Relaxed structures: P63/mmc AuSn(10-10) on I4/mmm Sr2TiO4(110)

3 cells of AuSn(10-10) on 2 of Sr2TiO4(110), with [0001] along [1-10]; the film is strained by −1.7% and −3.3% in the plane and +3.4% along its normal. The learned potential PET-MAD placed the film on the substrate, for up to three pairs of terminations. DFT then relaxed up to 6 Å on each side of the interface, with the rest of the substrate held and the rest of the film rigid, and the same atoms of each slab alone.

The interface (24 Au, 56 O, 24 Sn, 28 Sr and 14 Ti atoms), relaxed in r2SCAN+rVV10:
146
Lattice="5.489 0 0 0 12.5786 0 0 0 48" pbc="T T F"
O 3.787 0 6.863
O 1.043 6.289 6.863
Ti 5.218 0 7.919
O 0.152 1.892 7.921
O 2.895 4.396 7.921
Ti 2.474 6.289 7.919
O 2.897 8.182 7.921
O 0.151 10.685 7.921
Sr 2.678 1.903 7.995
Sr 5.424 4.387 7.997
Sr 5.423 8.192 7.995
Sr 2.679 10.676 7.997
O 1.548 0 9.213
O 4.292 6.289 9.213
O 4.263 -0.001 9.468
O 1.518 6.289 9.468
Ti 2.707 0 10.665
Sr 0.007 1.816 10.719
O 2.776 2.001 10.675
O 0.028 4.288 10.676
Sr 2.754 4.473 10.718
Ti 5.451 6.29 10.665
Sr 2.751 8.106 10.719
O 0.032 8.29 10.675
O 2.773 10.578 10.676
Sr 0.01 10.762 10.718
O 1.359 0.001 12.026
O 4.104 6.29 12.026
O 4.102 0 12.113
O 1.357 6.289 12.113
Ti 0 0 13.436
Sr 2.744 1.831 13.436
O 0 1.99 13.436
O 2.744 4.3 13.436
Sr 0 4.458 13.436
Ti 2.744 6.289 13.436
Sr 0 8.12 13.436
O 2.744 8.279 13.436
O 0 10.589 13.436
Sr 2.744 10.748 13.436
O 1.372 0 14.809
O 4.117 0 14.809
O 1.372 6.289 14.809
O 4.117 6.289 14.809
Ti 2.744 0 16.181
Sr 0 1.831 16.181
O 2.744 1.99 16.181
O 0 4.3 16.181
Sr 2.744 4.458 16.181
Ti 0 6.289 16.181
Sr 2.744 8.12 16.181
O 0 8.279 16.181
O 2.744 10.589 16.181
Sr 0 10.748 16.181
O 1.372 0 17.553
O 4.117 0 17.553
O 1.372 6.289 17.553
O 4.117 6.289 17.553
Ti 0 0 18.925
Sr 2.744 1.831 18.925
O 0 1.99 18.925
O 2.744 4.3 18.925
Sr 0 4.458 18.925
Ti 2.744 6.289 18.925
Sr 0 8.12 18.925
O 2.744 8.279 18.925
O 0 10.589 18.925
Sr 2.744 10.748 18.925
O 4.102 0.004 20.244
O 1.339 6.294 20.252
O 1.352 0.017 20.368
O 4.086 6.291 20.357
Sr 0.049 10.72 21.536
Sr 5.485 1.829 21.605
Sr 2.756 4.423 21.646
Sr 2.765 8.148 21.634
O 2.744 10.575 21.556
O 2.801 1.945 21.746
O 0.021 4.305 21.657
Ti 5.469 6.28 21.67
O 0.02 8.289 21.681
Ti 2.74 12.528 21.736
O 1.534 6.294 22.879
O 4.369 12.41 22.853
O 4.338 6.294 23.211
O 1.672 12.476 23.295
O 0.117 1.952 24.145
O 2.878 8.231 24.247
Ti 5.364 0.078 24.345
O 2.869 4.402 24.278
Ti 2.615 6.311 24.319
Sr 5.467 4.384 24.388
Sr 5.487 8.22 24.357
Sr 2.733 1.95 24.516
Sr 2.782 10.682 24.737
O 0.229 10.682 24.773
O 4.011 0.107 25.491
O 1.158 6.324 25.501
Sn 0.103 10.688 27.061
Sn 0.332 2.198 27.287
Sn 0.353 6.405 27.418
Au 4.204 8.524 27.795
Au 4.256 4.274 28.014
Au 1.685 0.003 28.16
Au 1.571 8.653 28.415
Au 4.369 0.185 28.585
Au 1.622 4.333 28.63
Sn 3.053 6.516 29.613
Sn 2.953 2.218 29.678
Sn 3.051 10.58 29.679
Sn 0.172 8.577 30.779
Sn 0.426 0.155 30.855
Sn 0.049 4.354 30.857
Au 1.588 6.446 32.093
Au 4.347 2.187 32.164
Au 1.598 2.328 32.216
Au 4.33 6.499 32.211
Au 1.628 10.599 32.196
Au 4.372 10.685 32.192
Sn 2.967 0.168 33.524
Sn 2.967 4.361 33.524
Sn 2.967 8.553 33.524
Sn 0.222 2.262 34.683
Sn 0.222 6.454 34.683
Sn 0.222 10.647 34.683
Au 1.597 0.167 36.043
Au 4.341 0.167 36.042
Au 1.597 4.359 36.043
Au 4.341 4.36 36.042
Au 1.597 8.552 36.043
Au 4.341 8.553 36.042
Sn 2.968 2.265 37.341
Sn 2.968 6.458 37.341
Sn 2.968 10.65 37.341
Sn 0.224 0.174 38.583
Sn 0.224 4.366 38.583
Sn 0.224 8.559 38.583
Au 1.587 2.268 39.842
Au 4.349 2.272 39.843
Au 1.587 6.461 39.842
Au 4.349 6.465 39.843
Au 1.587 10.654 39.842
Au 4.349 10.658 39.843
Sn 2.965 0.175 41.116
Sn 2.965 4.368 41.116
Sn 2.965 8.56 41.116

The strained slab of P63/mmc AuSn(10-10) alone (24 Au and 24 Sn atoms), relaxed in r2SCAN+rVV10:
48
Lattice="5.489 0 0 0 12.5786 0 0 0 28" pbc="T T F"
Sn 0.252 2.353 7.035
Sn 0.246 6.546 7.036
Sn 0.243 10.739 7.036
Au 1.631 0.251 8.278
Au 4.347 0.26 8.27
Au 4.348 4.446 8.271
Au 1.631 4.451 8.276
Au 1.631 8.642 8.278
Au 4.348 8.64 8.27
Sn 2.988 2.347 9.549
Sn 2.993 6.54 9.549
Sn 2.994 10.733 9.55
Sn 0.241 0.173 10.745
Sn 0.242 4.366 10.745
Sn 0.243 8.559 10.745
Au 1.618 2.265 12.072
Au 4.356 2.266 12.071
Au 1.619 6.458 12.071
Au 4.356 6.458 12.072
Au 1.618 10.651 12.071
Au 4.356 10.651 12.072
Sn 2.986 0.164 13.414
Sn 2.986 4.356 13.414
Sn 2.986 8.549 13.414
Sn 0.242 2.257 14.573
Sn 0.242 6.45 14.573
Sn 0.242 10.643 14.573
Au 1.617 0.162 15.933
Au 4.36 0.163 15.932
Au 1.617 4.355 15.933
Au 4.36 4.356 15.932
Au 1.617 8.548 15.933
Au 4.36 8.548 15.932
Sn 2.987 2.26 17.231
Sn 2.987 6.453 17.231
Sn 2.987 10.646 17.231
Sn 0.243 0.169 18.473
Sn 0.243 4.362 18.473
Sn 0.243 8.555 18.473
Au 1.607 2.264 19.732
Au 4.368 2.268 19.733
Au 1.607 6.457 19.732
Au 4.368 6.461 19.733
Au 1.607 10.65 19.732
Au 4.368 10.654 19.733
Sn 2.985 0.171 21.006
Sn 2.985 4.363 21.006
Sn 2.985 8.556 21.006
